Relaxed surfaces of Co4Ga3Ge (P4/mmm)

Miller indices refer to the conventional cell with roughly a = 2.9 Å, c = 11.3 Å. A slab's termination, or an adsorbate's site, needn't be the most stable one. Unless it was free, the lattice is the bulk crystal's, which may come from another functional.

A (110) slab (24 Co, 18 Ga and 6 Ge atoms, net moment 10.7 μB), relaxed in r2SCAN:
48
Lattice="4.0594 0 0 0 11.3919 0 0 0 24.1686" pbc="T T F"
Ge 2.03 5.683 6.849
Ga 2.03 0.005 6.918
Ga 2.03 8.555 6.921
Co 0 1.42 7.038
Ga 2.03 2.838 6.96
Co 0 7.101 7.047
Co 0 9.962 7.044
Co 0 4.311 7.077
Ga 0 2.826 9.034
Ge 0 5.701 9.004
Ga 0 8.563 9.033
Ga 0 11.391 9.031
Co 2.03 1.405 9.09
Co 2.03 4.344 9.087
Co 2.03 7.07 9.083
Co 2.03 9.962 9.118
Ga 2.03 0.008 11.082
Co 0 1.416 11.077
Ga 2.03 2.829 11.074
Co 0 4.335 11.075
Ge 2.03 5.695 11.072
Co 0 7.073 11.08
Ga 2.03 8.552 11.076
Co 0 9.965 11.088
Ga 0 0.008 13.086
Co 2.03 1.416 13.092
Ga 0 2.829 13.094
Co 2.03 4.335 13.094
Ge 0 5.695 13.096
Co 2.03 7.073 13.089
Ga 0 8.552 13.092
Co 2.03 9.965 13.08
Co 0 1.405 15.078
Ga 2.03 2.826 15.135
Co 0 4.344 15.081
Co 0 7.07 15.086
Ga 2.03 8.563 15.135
Co 0 9.962 15.05
Ga 2.03 11.391 15.138
Ge 2.03 5.701 15.165
Co 2.03 1.42 17.13
Co 2.03 4.311 17.092
Co 2.03 7.101 17.121
Co 2.03 9.962 17.124
Ga 0 2.838 17.209
Ga 0 8.555 17.247
Ga 0 0.005 17.251
Ge 0 5.683 17.319

A (001) slab (8 Co, 6 Ga and 2 Ge atoms), relaxed in r2SCAN:
16
Lattice="4.0594 0 0 0 4.0594 0 0 0 25.4119" pbc="T T F"
Ge 2.03 0 7.309
Co 0 0 8.498
Co 2.03 2.03 8.498
Ga 0 2.03 9.793
Ga 2.03 0 9.96
Co 0 0 11.309
Co 2.03 2.03 11.309
Ga 2.03 0 12.741
Ga 0 2.03 12.685
Co 0 0 14.117
Co 2.03 2.03 14.117
Ga 0 2.03 15.466
Ga 2.03 0 15.632
Co 0 0 16.927
Co 2.03 2.03 16.927
Ge 0 2.03 18.117

A (104) slab (24 Co, 18 Ga and 6 Ge atoms, net moment 9 μB), relaxed in r2SCAN:
48
Lattice="2.8705 0 0 0 16.1743 0 0 0 24.1826" pbc="T T F"
Ge 1.435 2.982 6.901
Ga 1.435 7.011 6.925
Ga 1.435 11.091 6.9
Ga 1.435 15.123 6.939
Co 0 9.044 7.042
Co 0 4.958 7.077
Co 0 13.111 7.066
Co 0 1.012 7.177
Co 0 7.017 9.046
Ga 1.435 9.055 9.017
Co 0 11.092 9.044
Ga 1.435 13.098 9.025
Ge 1.435 0.989 9.073
Co 0 2.952 9.083
Ga 1.435 5 9.062
Co 0 15.188 9.181
Ga 1.435 7.001 11.047
Co 0 9.011 11.025
Ga 1.435 11.032 11.028
Co 0 0.934 11.103
Ga 1.435 2.983 11.118
Co 0 4.981 11.082
Co 0 13.116 11.124
Ge 1.435 15.107 11.11
Ga 1.435 8.989 13.03
Co 0 2.95 13.124
Ga 1.435 4.973 13.099
Co 0 6.981 13.059
Co 0 11.048 13.092
Ge 1.435 13.035 13.085
Co 0 15.044 13.087
Ga 1.435 0.938 13.155
Co 0 12.975 15.029
Co 0 0.895 15.135
Co 0 4.952 15.09
Ga 1.435 6.974 15.077
Co 0 9.023 15.068
Ge 1.435 10.983 15.099
Ga 1.435 2.925 15.151
Ga 1.435 15.056 15.162
Co 0 7.007 17.05
Co 0 10.949 17.003
Co 0 2.917 17.123
Co 0 15.034 17.131
Ga 1.435 4.965 17.215
Ge 1.435 8.966 17.223
Ga 1.435 0.898 17.301
Ga 1.435 13 17.273

A (103) slab (40 Co, 30 Ga and 10 Ge atoms, net moment 14.8 μB), relaxed in r2SCAN:
80
Lattice="2.8705 0 0 0 28.5609 0 0 0 25.4692" pbc="T T F"
Ga 1.435 8.831 7.116
Ga 1.435 27.325 7.152
Co 0 10.763 7.33
Ga 1.435 23.535 7.641
Co 0 25.471 7.58
Co 0 7.065 7.882
Ge 1.435 5.175 7.956
Ge 1.435 19.707 8.106
Co 0 21.608 8.1
Ga 1.435 15.835 8.531
Ga 1.435 1.381 8.605
Co 0 3.372 8.601
Co 0 17.844 8.601
Co 0 13.92 8.904
Ga 1.435 11.927 8.993
Co 0 27.988 9.019
Co 0 9.699 9.313
Ga 1.435 25.903 9.475
Ga 1.435 7.614 9.75
Co 0 23.899 9.798
Ga 1.435 21.939 10.056
Co 0 5.587 10.16
Co 0 19.944 10.343
Ge 1.435 3.671 10.468
Ge 1.435 18.017 10.497
Co 0 1.734 10.846
Co 0 16.078 10.793
Ga 1.435 14.013 10.855
Ga 1.435 28.244 11.026
Co 0 11.973 11.055
Ga 1.435 9.979 11.349
Co 0 26.25 11.42
Co 0 7.969 11.715
Ga 1.435 24.24 11.763
Ga 1.435 5.983 12.121
Co 0 22.242 12.075
Ga 1.435 20.249 12.349
Co 0 3.946 12.468
Co 0 18.194 12.502
Ge 1.435 16.228 12.704
Ge 1.435 1.979 12.774
Co 0 14.27 12.92
Co 0 0.035 13.091
Ga 1.435 12.214 13.058
Co 0 10.234 13.353
Ga 1.435 26.521 13.374
Ga 1.435 8.259 13.71
Co 0 24.51 13.762
Co 0 6.252 14.095
Ga 1.435 22.508 14.098
Co 0 20.525 14.339
Ga 1.435 4.266 14.502
Ga 1.435 18.465 14.512
Co 0 16.379 14.629
Co 0 2.237 14.726
Ge 1.435 14.428 14.919
Ge 1.435 0.258 15.054
Co 0 12.51 15.069
Co 0 26.896 15.34
Ga 1.435 10.518 15.357
Co 0 8.54 15.679
Ga 1.435 24.881 15.731
Ga 1.435 6.575 16.067
Co 0 22.798 16.14
Co 0 18.53 16.433
Ga 1.435 20.544 16.42
Co 0 4.497 16.498
Co 0 14.621 16.805
Co 0 0.543 16.919
Ga 1.435 2.534 16.934
Ga 1.435 16.625 16.934
Co 0 10.853 17.287
Ge 1.435 12.751 17.31
Ge 1.435 27.289 17.547
Co 0 25.401 17.613
Ga 1.435 8.943 17.788
Co 0 6.983 18.007
Co 0 21.673 18.065
Ga 1.435 23.609 18.33
Ga 1.435 5.127 18.382
